Relaxed crystal structures

RbCo2F6 (Imma), relaxed in r2SCAN+U:
{"group": "Imma", "cell": {"a": 7.279, "b": 7.336, "c": 10.139}, "sites": [["Rb", "4e", 0, 0.25, 0.6239], ["Co", "4a", 0, 0, 0], ["Co", "4c", 0.25, 0.25, 0.25], ["F", "4e", 0, 0.25, 0.933], ["F", "4e", 0, 0.25, 0.3293], ["F", "16j", 0.1898, 0.0442, 0.1236]]}

Co4F11 (P1), relaxed in r2SCAN+U:
{"group": "P1", "cell": {"a": 5.025, "b": 5.264, "c": 7.464, "alpha": 83.15, "beta": 91.48, "gamma": 90.11}, "sites": [["Co", "1a", 0, 0, 0], ["Co", "1a", 0.4979, 0.5202, 0.5031], ["Co", "1a", 0.5056, 0.5049, 0.0113], ["Co", "1a", -0.025, 0.0216, 0.5387], ["F", "1a", 0.1908, 0.3166, 0.9623], ["F", "1a", 0.8161, 0.6897, 0.0781], ["F", "1a", 0.6886, 0.2046, 0.0706], ["F", "1a", 0.322, 0.8085, 0.952], ["F", "1a", 0.8276, 0.0205, 0.756], ["F", "1a", 0.693, 0.8336, 0.4394], ["F", "1a", 0.2968, 0.2067, 0.5699], ["F", "1a", 0.1826, 0.7384, 0.5245], ["F", "1a", 0.8118, 0.3277, 0.4467], ["F", "1a", 0.5937, 0.5225, 0.7434], ["F", "1a", 0.3871, 0.5069, 0.2659]]}

RbCo2F6 (P21/m), relaxed in r2SCAN+U:
{"group": "P2_1/m", "cell": {"a": 5.622, "b": 5.631, "c": 8.073, "beta": 90.95}, "sites": [["Rb", "2e", 0.7496, 0.25, 0.0002], ["Co", "2e", 0.2559, 0.25, 0.2633], ["Co", "2e", 0.2419, 0.25, 0.734], ["F", "2e", 0.2492, 0.25, 0.0204], ["F", "2e", 0.2562, 0.25, 0.4871], ["F", "4f", 0.0073, 0.0038, 0.247], ["F", "4f", 0.5015, 0.0035, 0.2475]]}
